Relaxed crystal structures

Ti5ZnSb2 (I4/mcm), relaxed in r2SCAN:
{"group": "I4/mcm", "cell": {"a": 10.426, "c": 5.172}, "sites": [["Ti", "4b", 0, 0.5, 0.25], ["Ti", "16k", 0.075, 0.218, 0], ["Zn", "4a", 0, 0, 0.25], ["Sb", "8h", 0.1639, 0.6639, 0]]}

ZrTi5N2 (P3m1), relaxed in r2SCAN:
{"group": "P3m1", "cell": {"a": 3.024, "c": 14.573}, "sites": [["N", "1a", 0, 0, 0], ["Zr", "1b", "1/3", "2/3", 0.0983], ["Ti", "1c", "2/3", "1/3", 0.2717], ["Ti", "1b", "1/3", "2/3", 0.4342], ["N", "1a", 0, 0, 0.5148], ["Ti", "1c", "2/3", "1/3", 0.5958], ["Ti", "1b", "1/3", "2/3", 0.7585], ["Ti", "1c", "2/3", "1/3", 0.9223]]}

Ti2MoZn (P4/mmm), relaxed in r2SCAN:
{"group": "P4/mmm", "cell": {"a": 3.219, "c": 6.046}, "sites": [["Ti", "2g", 0, 0, 0.238], ["Mo", "1c", 0.5, 0.5, 0], ["Zn", "1d", 0.5, 0.5, 0.5]]}

Ti2MoZn (Fm-3m), relaxed in r2SCAN:
{"group": "Fm-3m", "cell": {"a": 6.28}, "sites": [["Ti", "8c", 0.25, 0.25, 0.25], ["Mo", "4a", 0, 0, 0], ["Zn", "4b", 0.5, 0.5, 0.5]]}
